Relaxed point defects in TaYLa2Se2O5 (Cmcm)

Each is one defect in a periodic cell, named by the atoms that it adds and removes. Nearby atoms may have rearranged, and its site needn't be the most stable one. Unless it was free, the lattice is the bulk crystal's, which may come from another functional.

Ca in place of one La atom (CaLa15O40Se16Ta8Y8, charge -1), loosely relaxed in r2SCAN:
88
Lattice="0 0 11.5857 -2.8954 12.5467 0 -11.5816 0 5.7929" pbc="T T T"
La -2.906 2.108 1.453
La -2.879 10.445 1.457
O -7.161 8.831 2.811
O -4.428 8.825 2.816
O -4.264 3.729 2.975
O -1.527 3.721 2.973
Se -8.698 1.106 4.348
Se -2.891 1.107 4.339
La -5.792 2.092 4.347
Ta -8.687 4.199 4.341
Ta -2.895 4.195 4.341
O -8.691 6.025 4.333
O -2.89 6.024 4.335
Y -2.897 8.187 4.343
Se -2.901 11.395 4.347
Y -8.688 8.194 4.364
La -5.802 10.439 4.363
Se -8.678 11.359 4.39
O -10.055 3.727 5.709
O -7.322 3.735 5.706
O -4.259 3.732 5.705
O -1.524 3.728 5.706
O -12.969 8.841 5.877
O -10.243 8.783 5.854
O -7.134 8.785 5.856
O -4.411 8.836 5.875
Se -11.593 1.171 7.235
Se -5.79 1.199 7.235
La -8.68 2.097 7.243
La -2.903 2.099 7.235
Y -11.582 4.379 7.239
Y -5.789 4.366 7.24
O -11.614 6.524 7.238
O -5.762 6.52 7.24
Ta -11.572 8.359 7.239
Ta -5.803 8.353 7.24
Ca -8.686 10.351 7.242
La -2.916 10.444 7.234
Se -11.547 11.431 7.223
Se -5.83 11.435 7.236
O -12.968 8.836 8.601
O -10.243 8.781 8.622
O -7.133 8.783 8.623
O -4.406 8.835 8.599
O -10.058 3.728 8.772
O -7.323 3.737 8.773
O -4.259 3.73 8.775
O -1.527 3.725 8.773
Se -8.696 1.108 10.142
Se -2.889 1.108 10.143
La -11.583 2.104 10.135
La -5.797 2.092 10.127
Ta -8.688 4.198 10.138
Ta -2.896 4.195 10.138
O -8.693 6.025 10.145
O -2.891 6.023 10.143
Y -8.688 8.194 10.115
Y -2.898 8.185 10.136
La -11.573 10.438 10.109
La -5.804 10.434 10.107
Se -8.685 11.363 10.101
Se -2.89 11.396 10.141
O -10.057 3.723 11.507
O -7.321 3.728 11.506
O -4.263 3.723 11.506
O -1.529 3.718 11.507
O -12.949 8.827 11.664
O -10.216 8.832 11.667
O -7.162 8.829 11.668
O -4.427 8.829 11.664
Se -11.586 1.172 13.036
Se -5.786 1.169 13.029
La -8.683 2.11 13.033
Y -11.586 4.379 13.034
Y -5.793 4.377 13.033
O -11.585 6.531 13.033
O -5.792 6.531 13.034
Ta -11.581 8.365 13.032
Ta -5.795 8.364 13.032
La -8.688 10.453 13.034
Se -11.593 11.452 13.034
Se -5.781 11.455 13.022
O -12.948 8.83 14.401
O -10.213 8.828 14.394
O -10.056 3.726 14.558
O -7.32 3.726 14.56
La -11.579 2.109 15.928
La -11.56 10.437 15.95

Ca in place of one La atom (CaLa15O40Se16Ta8Y8, charge +1), relaxed in r2SCAN:
88
Lattice="0 0 11.5857 -2.8954 12.5467 0 -11.5816 0 5.7929" pbc="T T T"
La -2.906 2.089 1.401
La -2.941 10.46 1.507
O -4.272 3.719 2.923
O -1.529 3.696 2.931
O -7.17 8.831 2.853
O -4.436 8.827 2.852
O -8.718 6.082 4.247
Se -2.907 1.096 4.314
La -5.782 2.099 4.307
Ta -2.899 4.185 4.295
Ta -8.69 4.264 4.261
O -2.882 6.01 4.291
Se -8.685 1.077 4.351
Y -8.692 8.246 4.424
Y -2.936 8.16 4.38
La -5.814 10.444 4.404
Se -8.704 11.383 4.418
Se -2.891 11.351 4.386
O -1.511 3.707 5.647
O -10.06 3.793 5.629
O -7.321 3.819 5.628
O -4.251 3.735 5.663
O -7.142 8.798 5.915
O -4.41 8.833 5.915
O -12.925 9.005 5.957
O -10.266 8.965 5.957
La -8.677 2.325 7.103
O -11.615 6.511 7.149
Se -11.573 1.209 7.193
Se -5.801 1.252 7.189
La -2.9 2.084 7.203
Y -11.619 4.363 7.192
Y -5.748 4.389 7.199
O -5.756 6.529 7.273
Ta -11.578 8.326 7.279
Ta -5.794 8.359 7.282
Ca -8.619 10.362 7.301
La -2.926 10.437 7.279
Se -5.814 11.44 7.265
Se -11.542 11.833 7.706
O -12.956 8.826 8.629
O -4.392 8.839 8.649
O -10.041 3.745 8.738
O -4.25 3.729 8.737
O -1.519 3.721 8.73
O -7.335 3.754 8.742
O -10.261 8.753 8.662
O -7.123 8.79 8.666
Se -8.682 0.711 9.654
Se -2.896 1.091 10.102
La -11.628 2.07 10.073
La -5.741 2.071 10.067
Ta -8.685 4.223 10.098
Ta -2.889 4.211 10.099
O -2.876 6.039 10.141
Se -8.698 11.312 10.148
O -8.694 6.031 10.235
Y -8.65 8.202 10.16
Y -2.898 8.205 10.192
La -5.798 10.449 10.15
Se -2.884 11.406 10.177
La -11.574 10.217 10.257
O -10.016 3.539 11.418
O -7.353 3.554 11.42
O -4.273 3.718 11.448
O -1.537 3.715 11.464
O -12.948 8.744 11.737
O -10.21 8.76 11.75
O -7.152 8.828 11.71
O -4.417 8.83 11.722
Se -11.574 1.151 12.99
Se -5.805 1.151 12.991
Y -11.584 4.323 12.98
Y -5.791 4.356 12.975
O -5.809 6.511 13.04
Se -11.591 11.478 13.025
La -8.682 2.085 13.065
O -11.563 6.471 13.12
Ta -11.579 8.296 13.112
Ta -5.805 8.344 13.073
La -8.675 10.455 13.068
Se -5.794 11.461 13.061
O -10.035 3.694 14.49
O -7.341 3.716 14.488
O -12.928 8.837 14.471
O -10.238 8.856 14.467
La -11.596 2.096 15.891
La -11.575 10.452 15.913
